Relaxed surfaces of LaYTeO6 (P321)

Miller indices refer to the conventional cell with roughly a = 9.3 Å, c = 5.3 Å. A slab's termination, or an adsorbate's site, needn't be the most stable one. Unless it was free, the lattice is the bulk crystal's, which may come from another functional.

A (11-21) slab (9 La, 54 O, 9 Te and 9 Y atoms), relaxed in r2SCAN with the first 27 atoms held:
81
Lattice="10.6389 0 0 -1.154 10.5762 0 0 0 25.7205" pbc="T T F"
O 0.974 3.42 11.319
O 3.489 4.848 11.546
Te 2.777 3.096 11.918
O -0.426 8.687 11.866
O 8.39 4.593 11.955
O 4.734 8.118 12.011
Y 0.304 0.339 12.099
O 7.342 1.782 12.087
O 2.343 1.235 12.166
Y 6.335 3.79 12.702
Y 3.081 6.708 12.702
La 7.106 7.924 12.653
O 4.441 2.618 12.764
O 7.683 10.209 12.802
O 0.82 6.455 12.852
La 4.329 0.142 13.3
La -0.328 4.319 13.3
O 9.911 1.889 13.415
O 2.023 8.66 13.408
O 2.121 3.741 13.612
O 6.071 5.812 13.6
Te 0.193 8.123 13.615
Te 8.138 1.166 13.721
O 9.105 7.313 13.961
O 6.538 0.19 14.133
O -0.275 9.914 14.123
O 7.557 2.886 14.401
O 8.862 0.158 7.829
O 0.666 1.667 8.044
O 7.437 5.702 8.412
Te 10.538 0.055 8.63
O 5.388 1.847 8.634
O 9.199 8.689 8.555
O 3.372 9.272 8.629
O 2.017 5.058 8.707
Y 7.081 7.845 8.767
Y 3.709 0.703 9.198
Y 0.488 3.683 9.197
La 4.197 4.763 9.165
O 4.946 7.088 9.324
O 0.472 10.142 9.346
O 8.754 3.363 9.409
La 7.311 1.372 9.59
O 9.937 5.588 9.823
La 0.473 7.604 9.796
O 5.968 9.395 9.932
O 3.188 2.71 10.103
Te 8.082 5.026 10.068
Te 4.198 8.646 10.192
O 9.842 0.601 10.26
O 6.332 4.283 10.488
O 7.726 6.893 10.659
O 2.6 7.655 10.672
O 3.61 10.366 10.955
O 3.674 6.423 14.826
O 6.294 7.89 15.05
O 3.414 1.198 15.285
Te 5.514 6.155 15.448
O 9.793 4.842 15.515
O 0.49 7.739 15.498
O 8.645 0.819 15.572
Y 2.998 3.455 15.709
O 5.098 4.268 15.701
O 3.742 9.562 16.107
La 0.321 0.219 16.183
Y 8.936 7.068 16.21
Y 6.1 9.737 16.163
O 7.188 5.644 16.271
O 0.82 2.73 16.424
La 7.208 3.228 16.641
La 2.523 7.499 16.698
O 8.376 9.136 16.762
Te 4.176 0.607 16.914
O 1.836 5.035 16.872
O 4.795 6.883 17.05
Te 0.033 4.369 17.078
O 6.061 0.963 17.191
O 3.763 2.288 17.588
O 1.642 10.115 17.579
O -0.43 6.03 17.833
O 9.261 3.404 17.851

A (11-20) slab (9 La, 54 O, 9 Te and 9 Y atoms), relaxed in r2SCAN with the first 27 atoms held:
81
Lattice="5.4354 0 0 0 15.8407 0 0 0 28.6411" pbc="T T F"
Y 2.718 7.92 12.393
O 1.122 0.639 13.012
O 4.313 15.201 13.012
O 1.515 6.117 13.1
O 3.921 9.724 13.1
Y 2.718 2.185 13.181
O 3.744 4.276 13.239
O 1.692 11.565 13.239
Y 2.718 13.655 13.181
O 3.744 6.824 14.174
O 1.692 9.016 14.174
Te 0 0 14.442
O 1.515 3.699 14.389
Te 2.636 5.28 14.442
Te 2.8 10.56 14.442
O 3.921 12.142 14.389
O 4.313 1.558 14.604
O 1.122 14.282 14.604
La 0 7.92 15.403
O 1.122 0.919 15.711
O 4.313 14.922 15.711
O 1.515 6.025 15.838
O 3.921 9.816 15.838
O 3.744 4.741 15.914
O 1.692 11.1 15.914
La 0 3.128 16.248
La 0 12.713 16.248
Y 2.718 0 8.108
O 4.293 7.264 8.405
O 1.143 8.576 8.405
O 2.15 3.724 8.487
O 3.285 12.116 8.487
O 4.067 1.591 8.675
O 1.369 14.249 8.675
Y 2.914 5.751 9.052
Y 2.521 10.09 9.052
O 1.686 1.164 9.548
O 3.749 14.676 9.548
Te 2.937 2.654 9.823
Te 0 7.92 9.762
Te 2.499 13.187 9.823
O 4.092 4.199 10.025
O 1.343 11.642 10.025
O 1.135 6.379 10.091
O 4.3 9.462 10.091
La 0 0 10.77
O 4.236 6.949 11.022
O 1.2 8.892 11.022
O 3.902 1.832 11.311
O 1.759 3.219 11.257
O 3.676 12.622 11.257
O 1.533 14.009 11.311
La 0.074 4.755 11.769
La 5.361 11.086 11.769
Y 2.718 0 16.944
O 4.323 7.31 17.566
O 1.113 8.531 17.566
O 4.043 1.634 17.687
Y 2.788 5.763 17.726
Y 2.648 10.077 17.726
O 1.392 14.207 17.687
O 1.805 3.556 17.824
O 3.63 12.284 17.824
O 4.228 4.154 18.55
O 1.208 11.687 18.55
O 1.866 1.143 18.967
Te 3.022 2.672 19.046
Te 2.413 13.168 19.046
O 3.57 14.697 18.967
O 1.168 6.335 19.066
Te 0 7.92 19.053
O 4.267 9.506 19.066
La 0 0 19.608
O 4.44 6.821 20.242
O 0.995 9.02 20.242
O 4.367 2.067 20.277
La 0.109 4.695 20.343
La 5.326 11.145 20.343
O 1.069 13.774 20.277
O 2.203 3.663 20.443
O 3.232 12.177 20.443

A (11-21) slab (9 La, 54 O, 9 Te and 9 Y atoms), relaxed in r2SCAN with the first 30 atoms held:
81
Lattice="10.6389 0 0 -1.154 10.5762 0 0 0 25.8694" pbc="T T F"
O 4.81 3.721 11.041
O -0.17 4.573 11.051
O 0.849 7.269 11.319
O 8.836 0.324 11.736
O 0.712 1.752 11.963
Te 0 0 12.335
O 7.436 5.59 12.283
O 5.613 1.496 12.372
O 1.957 5.022 12.428
Y 7.012 7.819 12.516
O 3.411 9.262 12.504
O 9.05 8.715 12.584
Y 3.558 0.694 13.119
Y 0.304 3.612 13.119
La 4.329 4.828 13.07
O 4.906 7.112 13.219
O 0.51 10.098 13.181
O 8.682 3.358 13.269
La 7.534 1.223 13.717
La 0.399 7.622 13.717
O 9.885 5.564 13.825
O 5.98 9.369 13.832
O 9.983 0.645 14.029
O 3.294 2.716 14.017
Te 8.054 5.027 14.032
Te 4.207 8.646 14.138
O 6.328 4.216 14.378
O 7.586 6.818 14.54
O 2.607 7.67 14.55
O 3.626 10.366 14.818
O 4.93 7.685 8.213
O 9.068 2.345 8.323
O 7.318 9.199 8.504
O 4.555 2.483 8.84
O 6.365 5.568 8.933
O 0.65 6.18 9.004
Te 6.617 7.509 8.984
O 1.454 9.468 9.094
Y 4.282 4.687 9.153
O 8.408 6.989 9.46
Y 8.262 0.625 9.572
La 1.713 1.491 9.623
O 9.861 2.228 9.578
Y -0.203 8.177 9.593
O 2.149 3.932 9.72
O 5.98 0.241 9.866
La 8.501 4.356 9.854
La 3.402 8.799 10.031
O 7.099 2.517 10.289
O 3.206 6.253 10.318
Te 5.303 1.915 10.503
O -0.736 10.202 10.502
Te 1.425 5.52 10.59
O 5.957 7.986 10.649
O 3.565 1.108 10.933
O 1.025 3.503 15.178
O 3.789 4.71 15.499
O -0.606 8.608 15.722
Te 2.788 3.048 15.862
O 4.731 8.186 15.945
O 2.244 1.219 16.048
O 8.281 4.713 15.957
Y 0.172 0.369 16.144
O 7.194 1.921 16.191
O 0.931 6.454 16.356
Y 5.988 3.984 16.46
Y 3.34 6.561 16.59
La 7.041 7.629 16.602
O 4.407 2.434 16.708
O 7.566 10.096 16.872
La -0.217 4.308 17.015
La 3.021 10.538 17.105
O 9.814 2.033 17.168
O 5.598 5.984 17.258
Te 0.302 8.022 17.29
O 2.139 3.893 17.428
Te 7.893 1.025 17.702
O 2.18 8.173 17.748
O 0.181 9.814 17.843
O 6.217 0.066 17.974
O 9.614 7.058 18.135

A (01-11) slab (9 La, 54 O, 9 Te and 9 Y atoms), relaxed in r2SCAN with the first 29 atoms held:
81
Lattice="9.1456 0 0 4.5728 9.606 0 0 0 28.8397" pbc="T T F"
La 6.379 3.951 12.056
O 8.877 6.584 12.302
Y 7.096 8.068 12.527
O 8.877 9.552 12.753
La 1.806 2.579 12.998
O 1.269 0.123 13.323
O 10.617 4.866 13.481
O 12.288 9.498 13.481
O 4.519 4.338 13.628
O 7.943 4.483 13.744
Y 3.311 6.266 13.764
Te 9.146 5.938 14.089
O 7.803 7.262 14.54
O 10.542 7.186 14.592
O 4.734 7.686 14.724
Te 0 0 14.768
La 5.534 0 14.768
O 9.307 1.92 14.812
O 5.969 2.42 14.944
O 3.23 2.344 14.997
Te 4.573 3.668 15.447
Y 7.884 3.34 15.772
O 3.37 5.123 15.792
O 9.092 5.268 15.908
O 7.715 0.108 16.055
O 6.044 4.74 16.056
O 5.842 9.483 16.214
La 6.379 7.027 16.538
O 4.304 0.054 16.783
O 9.059 3.952 8.141
O 5.644 6.71 8.471
Y 7.253 5.157 8.657
La 6.749 8.857 8.705
O 8.315 6.979 8.813
O 1.594 1.797 8.917
O 3.059 5.931 9.063
O 4.405 1.25 9.202
O 7.952 1.557 9.264
Y 3.321 3.225 9.454
Te 9.263 2.816 9.656
O 5.15 4.543 9.919
Te 4.564 6.468 10.067
O 4.656 8.396 10.075
La 10.106 6.392 10.222
O 10.668 3.951 10.448
O 8.049 4.233 10.447
O 10.43 8.853 10.583
O 7.591 9.166 10.704
Te 4.621 0.657 10.991
Y 7.879 0.241 11.114
O 9.26 1.979 11.438
O 3.589 2.256 11.442
O 6.03 6.452 11.36
O 6.139 1.642 11.607
O 3.342 6.525 11.578
Y 2.469 1.586 16.917
O 4.308 3.06 17.267
La 10.941 5.699 17.386
O 10.399 3.23 17.802
O 7.712 3.174 17.976
O 4.232 7.275 17.979
O 10.539 7.949 18.193
Y 12.296 9.372 18.232
O 7.853 7.641 18.254
Te 9.059 9.109 18.628
O 6.163 5.739 18.929
O 3.013 0.753 18.97
O 5.826 0.84 19.004
O 9.068 1.256 19.13
La 5.659 3.303 19.151
Te 9.17 3.215 19.305
O 9.558 5.115 19.27
Te 4.768 6.797 19.755
O 3.753 5.338 20.134
Y 8.017 6.407 20.102
O 4.065 8.505 20.208
O 8.834 8.479 20.423
O 7.708 3.686 20.461
La 1.481 0.417 20.651
O 10.389 2.706 20.672
O 6.121 7.264 21.015

A (02-21) slab (12 La, 72 O, 12 Te and 12 Y atoms), relaxed in r2SCAN with the first 40 atoms held:
108
Lattice="9.1456 0 0 4.5728 13.4502 0 0 0 28.3577" pbc="T T F"
O 3.37 0.779 12.076
O 9.092 0.954 12.137
La 6.379 2.822 12.145
O 4.734 10.882 12.219
O 10.542 11.398 12.177
Te 9.146 12.742 12.236
O 7.803 11.343 12.252
O 6.044 0.505 12.452
Y 12.457 12.541 12.652
Te 4.573 9.057 12.818
La 10.106 9.057 12.818
Y 3.311 5.574 12.984
O 1.471 4.159 13.183
Te 9.146 5.372 13.399
O 7.803 6.771 13.383
O 4.734 7.232 13.416
La 1.806 1.842 13.49
O 4.519 3.71 13.498
O 10.542 6.717 13.458
O 7.943 3.885 13.559
O 12.288 9.588 13.995
O 8.877 12.728 14.136
O 5.842 9.423 14.221
Y 7.096 11.254 14.418
O 5.842 13.084 14.615
O 8.877 9.779 14.7
O 12.288 12.92 14.841
O 3.37 5.172 15.277
O 9.092 5.347 15.338
La 6.379 7.215 15.346
O 9.307 1.825 15.42
O 5.969 2.34 15.378
Te 4.573 3.685 15.437
O 3.23 2.286 15.453
O 6.044 4.898 15.653
Y 7.884 3.483 15.853
Te 0 0 16.018
La 5.534 0 16.018
Y 12.457 9.967 16.184
O 10.617 8.552 16.384
O 5.215 0.616 8.293
O 8.407 0.989 8.337
O 3.149 4.424 8.437
O 5.985 4.38 8.378
Y 6.51 2.291 8.466
O 7.909 9.586 8.58
O 10.706 7.221 8.945
La 10.992 12.107 8.98
O 8.153 6.812 9.075
O 10.585 9.733 9.129
O 4.37 10.277 9.101
Te 9.194 8.393 9.17
O 4.832 6.671 9.424
Y 3.481 8.418 9.481
Te 4.595 4.789 9.59
La 10.263 4.812 9.594
Y 3.414 1.096 9.713
O 6.019 13.246 9.827
O 1.362 2.347 9.999
Te 9.112 1.012 10.116
O 4.784 2.806 10.082
La 6.253 10.823 10.116
O 7.783 2.443 10.3
O 9.084 12.674 10.328
O 12.484 12.955 10.431
O 3.098 5.062 10.874
O 8.814 8.473 10.995
Y 7.024 6.79 11.053
O 5.772 4.968 11.161
O 5.834 8.681 11.409
O 8.928 5.418 11.489
O 3.12 8.531 11.649
Te 9.168 9.774 16.637
O 10.538 11.133 16.634
La 10.96 6.218 16.749
O 7.758 11.089 16.688
O 4.745 11.65 16.659
O 7.98 8.219 16.842
O 4.674 8.13 16.861
O 7.692 0.559 17.214
O 4.253 3.685 17.355
O 1.202 0.403 17.505
Y 2.419 2.273 17.612
O 10.04 3.972 17.709
O 4.165 0.628 17.822
O 7.297 3.911 17.959
O 3.327 9.622 18.312
O 3.329 6.56 18.603
O 9.233 9.674 18.615
La 6.269 11.68 18.652
Te 4.474 8.084 18.813
O 9.175 6.103 18.874
Y 7.824 7.936 18.974
O 6.041 9.334 19
Te 8.714 4.27 19.124
O 5.911 6.773 19.073
La 5.267 4.415 19.296
Y 7.912 0.723 19.363
Te 4.519 0.76 19.645
O 3.431 2.34 19.685
O 9.179 2.562 19.741
O 10.528 12.908 19.727
O 13.285 12.2 19.765
O 5.989 1.968 19.882
La 11.584 10.656 19.965
O 7.804 13.023 20.24
O 7.479 4.684 20.449
O 3.84 8.579 20.511

A (10-11) slab (9 La, 54 O, 9 Te and 9 Y atoms), relaxed in r2SCAN with the first 32 atoms held:
81
Lattice="9.1456 0 0 -4.5728 9.606 0 0 0 29.0325" pbc="T T F"
O 3.177 3.782 12.14
Y 6.622 1.538 12.221
O 5.915 3.705 12.193
O 1.343 8.976 12.249
O -1.396 8.9 12.302
O -0.162 3.725 12.655
La -1.806 5.655 12.692
Y -3.311 9.342 13.457
O 0.053 6.982 13.618
Te 0 8.921 13.647
O 4.841 1.214 13.687
O 5.776 7.038 13.794
O 1.43 1.913 13.898
O 7.877 1.683 14.056
O 3.101 6.655 14.058
Te 0 3.076 14.462
La 3.612 3.076 14.462
O -1.269 4.469 14.867
O -1.471 9.103 14.866
O 1.43 4.238 15.025
O 1.203 8.719 15.129
O 4.841 4.937 15.237
Te 4.573 6.837 15.276
O 4.626 8.775 15.306
Y 1.262 6.415 15.466
La 7.34 0.496 16.232
O -0.162 2.426 16.269
O 3.177 6.857 16.622
O 5.915 2.446 16.731
Y 6.622 4.613 16.703
O 5.915 6.781 16.674
O 3.177 2.369 16.783
O -1.558 5.851 7.923
O -0.202 0.909 8.162
La 7.519 2.705 8.423
O 0.294 7.775 8.866
O 0.019 4.133 9.14
Y 5.635 6.498 9.143
Te -0.254 6.058 9.271
O -2.926 8.64 9.271
O 5.874 4.093 9.357
O 3.751 8.004 9.46
O 3.142 3.833 9.583
Te 0.075 0.057 9.838
La -0.934 9.512 10.145
O 7.802 1.384 10.33
O 1.453 1.275 10.468
O -1.643 6.478 10.458
O 4.858 1.878 10.615
O 1.005 5.844 10.688
Te 4.574 3.8 10.781
Y 1.342 3.45 10.952
O 4.708 5.75 10.966
O 4.46 9.056 11.692
La 2.851 7.101 11.76
O -0.074 6.778 17.193
La -1.875 8.792 17.205
O 4.612 0.459 18.039
Te 4.539 2.397 18.135
Y 1.224 2.748 18.144
O 4.971 4.284 18.176
O 1.145 0.484 18.353
O 7.64 0.105 18.498
O -1.297 4.803 18.513
O 1.34 4.918 18.703
Te -0.036 6.205 19.041
La 3.6 5.895 19.154
O 3.121 2.765 19.307
O -1.258 7.73 19.263
O 5.731 2.128 19.634
O 1.421 7.284 19.622
O 4.69 7.887 19.594
O -0.158 2.176 19.847
Y 1.336 9.465 19.796
Te -0.066 0.239 19.874
La 7.065 3.805 20.511
O 5.497 5.493 20.791
O -0.67 5.781 20.808
Y -2.699 7.398 20.865
O 7.627 0.126 21.091
O -3.259 9.531 21.126
